Relaxed surfaces of WSr6O6F6 (R-3)

Miller indices refer to the conventional cell with roughly a = 10.4 Å, c = 9.9 Å. A slab's termination, or an adsorbate's site, needn't be the most stable one. Unless it was free, the lattice is the bulk crystal's, which may come from another functional.

A (0001) slab (24 F, 24 O, 24 Sr and 4 W atoms), relaxed in r2SCAN+rVV10:
76
Lattice="10.2405 0 0 5.1202 8.8685 0 0 0 27.4391" pbc="T T F"
O 1.602 0.389 7.807
O 9.102 1.193 7.807
O 4.656 7.286 7.807
F 11.603 4.321 8.005
F 8.181 5.527 8.005
F 10.937 7.888 8.005
W 0 0 8.703
Sr 9.471 3.521 8.698
Sr 12.696 6.442 8.698
Sr 8.554 7.774 8.698
Sr 6.917 0.976 8.891
Sr 2.507 2.391 8.891
Sr 5.937 5.502 8.891
F 4.429 1.031 9.384
F 7.133 3.32 9.384
F 3.799 4.517 9.384
O 10.69 1.599 9.872
O 6.28 7.679 9.872
O 13.751 8.459 9.872
O 9.72 4.366 10.998
O 11.84 6.235 10.998
O 9.162 7.136 10.998
F 6.521 1.328 11.301
F 3.01 2.557 11.301
F 5.83 4.984 11.301
Sr 4.381 0.578 12.01
Sr 7.549 3.506 12.01
Sr 3.43 4.785 12.01
Sr 10.951 2.386 12.125
W 10.24 5.912 12.056
Sr 6.831 7.061 12.125
Sr 12.94 8.291 12.125
F 2.109 0.433 12.821
F 8.811 1.61 12.821
F 4.44 6.825 12.821
O 11.349 4.72 13.119
O 8.653 5.548 13.119
O 10.719 7.469 13.119
O 4.642 1.4 14.321
O 6.707 3.32 14.321
O 4.011 4.149 14.321
F 10.92 2.043 14.618
F 6.55 7.258 14.618
F 13.251 8.436 14.618
Sr 2.421 0.578 15.315
Sr 8.53 1.808 15.315
Sr 4.41 6.483 15.315
W 5.12 2.956 15.383
Sr 11.931 4.083 15.429
Sr 7.811 5.363 15.429
Sr 10.979 8.291 15.429
F 9.531 3.885 16.138
F 12.351 6.312 16.138
F 8.839 7.541 16.138
O 6.199 1.732 16.442
O 3.521 2.634 16.442
O 5.641 4.502 16.442
O 1.61 0.41 17.567
O 9.081 1.189 17.567
O 4.67 7.27 17.567
F 11.562 4.351 18.055
F 8.228 5.549 18.055
F 10.932 7.837 18.055
Sr 9.424 3.367 18.549
Sr 12.854 6.478 18.549
Sr 8.444 7.893 18.549
W 0 0 18.737
Sr 6.807 1.094 18.742
Sr 2.664 2.427 18.742
Sr 5.89 5.348 18.742
F 4.424 0.98 19.435
F 7.179 3.341 19.435
F 3.757 4.547 19.435
O 10.705 1.582 19.633
O 6.258 7.675 19.633
O 13.758 8.479 19.633

A (3-1-21) slab (24 F, 24 O, 24 Sr and 4 W atoms), relaxed in r2SCAN+rVV10:
76
Lattice="6.7752 0 0 2.8914 13.9656 0 0 0 27.5144" pbc="T T F"
F 3.584 2.132 7.973
F 6.526 11.882 8.026
O 3.183 13.878 8.006
F 3.141 9.945 8.129
O 7.336 4.262 8.546
Sr 7.727 13.955 8.586
Sr 1.3 1.794 8.795
Sr 4.811 4.013 8.789
O 2.85 5.602 8.762
Sr 4.037 7.835 8.912
Sr 4.207 12.038 8.918
Sr 7.805 10.194 9.182
W 7.865 5.83 9.374
O 5.991 6.292 9.361
O 8.28 7.691 9.435
F 5.499 9.715 9.602
F 5.728 1.984 9.795
F 5.548 13.923 9.855
O 8.533 12.293 10.303
O 1.195 5.487 11.14
F 4.296 3.906 11.169
F 1.25 1.988 11.315
F 4.258 7.899 11.316
O 8.198 10.018 11.661
O 3.829 11.49 11.77
Sr 5.53 5.804 11.969
Sr 5.68 9.929 11.999
Sr 2.028 7.757 12.096
W 8.755 11.868 12.122
Sr 4.995 13.728 12.14
Sr 5.781 2.033 12.279
O 6.846 12.145 12.512
Sr 2.162 3.761 12.604
O 9.256 13.64 12.654
F 3.517 1.729 12.942
F 6.551 7.707 12.973
F 3.385 5.832 13.129
O 6.556 4.173 13.459
O 8.922 11.395 14.055
F 5.318 9.736 14.386
F 2.152 7.861 14.541
F 5.186 13.839 14.572
O 6.222 1.928 14.86
Sr 6.541 11.807 14.91
O 1.857 3.423 15.002
Sr 2.921 13.535 15.235
Sr 3.708 1.839 15.374
W 6.723 3.7 15.392
Sr 6.675 7.811 15.418
Sr 3.023 5.638 15.515
Sr 3.172 9.763 15.546
O 4.874 4.078 15.745
O 7.28 5.55 15.854
F 4.445 7.668 16.199
F 7.452 13.58 16.199
F 4.407 11.662 16.345
O 7.508 10.081 16.374
O 6.945 3.275 17.212
F 3.155 1.644 17.659
F 2.974 13.584 17.719
F 3.204 5.853 17.913
O 7.198 7.877 18.08
W 7.613 9.738 18.14
O 2.712 9.276 18.153
Sr 7.673 5.373 18.333
Sr 4.496 3.53 18.596
Sr 4.666 7.733 18.603
Sr 3.892 11.555 18.725
Sr 7.403 13.774 18.719
O 5.853 9.966 18.752
Sr 0.976 1.613 18.929
O 8.142 11.306 18.968
F 5.561 5.623 19.385
O 5.52 1.69 19.508
F 2.177 3.686 19.488
F 5.118 13.436 19.541

A (10-11) slab (12 F, 12 O, 12 Sr and 2 W atoms), relaxed in r2SCAN+rVV10:
38
Lattice="6.7752 0 0 -0.9638 6.7063 0 0 0 28.03" pbc="T T F"
F 4.912 2.19 7.719
F 2.281 0.422 8.008
Sr -0.009 0.992 8.215
O 5.428 5.451 8.919
Sr 1.087 5.055 9.054
F 1.34 2.728 9.321
Sr 3.707 1.707 9.668
O 2.968 5.857 10.294
O 6.006 0.805 10.524
W 4.837 5.562 10.72
O 4.631 3.661 10.911
O -0.043 5.306 11.205
Sr 0.189 2.784 11.57
F 2.438 1.746 11.789
O 4.32 5.72 12.595
Sr 1.811 6.2 12.554
Sr 3.842 3.307 13.287
F 1.546 3.912 13.395
F 6.043 2.322 13.71
F 3.652 1.047 14.32
F 0.41 6.164 14.635
Sr 5.853 0.063 14.743
O 4.412 4.356 15.435
Sr 0.145 3.876 15.476
F 0.482 1.624 16.241
Sr 2.731 0.585 16.46
O 1.999 4.77 16.825
O 4.101 6.415 17.119
W 3.895 4.513 17.31
O 3.69 2.564 17.506
O 5.763 4.219 17.736
Sr 5.989 1.663 18.362
F 1.58 0.642 18.709
Sr 0.869 5.021 18.976
O 3.304 4.625 19.111
Sr 2.929 2.377 19.815
F 0.639 2.948 20.022
F 4.784 1.179 20.311

A (01-12) slab (18 F, 18 O, 18 Sr and 3 W atoms), relaxed in r2SCAN+rVV10:
57
Lattice="6.7752 0 0 0 10.2405 0 0 0 29.5712" pbc="T T F"
F 1.121 8.821 7.683
Sr 1.071 0.644 8.748
O 5.385 1.095 9.04
F 1.229 2.901 9.424
Sr 0.052 7.713 9.358
O 4.624 8.617 9.468
Sr 5.768 3.311 10.055
O 2.93 0.467 10.306
F 3.672 4.5 10.308
W 4.792 10.229 10.445
F 6.052 5.791 10.532
O 6.722 9.743 10.657
Sr 3.886 6.825 11.028
F 1.555 7.206 11.264
Sr 2.669 2.712 11.514
O 4.978 1.597 11.605
F 0.43 3.713 12.018
O 4.296 9.142 12.027
Sr 1.805 9.503 12.235
Sr 0.171 5.851 13.008
F 1.443 1.42 13.192
O 4.451 6.238 13.293
Sr 5.975 2.422 13.662
O 3.664 3.56 13.668
F 0.424 8.116 13.769
Sr 4.902 8.551 14.309
O 2.01 5.623 14.614
F 2.695 9.551 14.581
W 3.884 5.12 14.786
F 5.072 0.69 14.99
O 5.757 4.617 14.957
Sr 2.866 1.69 15.262
F 0.568 2.125 15.802
O 4.104 6.681 15.903
Sr 1.793 7.819 15.91
O 3.317 4.002 16.279
F 6.325 8.82 16.379
Sr 0.821 4.39 16.563
Sr 5.963 0.738 17.336
O 3.472 1.099 17.544
F 0.563 6.527 17.553
O 2.79 8.643 17.966
Sr 5.099 7.528 18.057
F 6.213 3.035 18.308
Sr 3.881 3.415 18.543
O 1.046 0.498 18.914
F 1.716 4.449 19.039
W 2.976 0.011 19.126
F 4.095 5.741 19.263
O 4.837 9.773 19.265
Sr 2 6.93 19.516
O 3.143 1.623 20.103
F 6.538 7.34 20.147
Sr 0.94 2.527 20.213
O 2.382 9.146 20.531
Sr 6.697 9.597 20.823
F 6.646 1.419 21.888
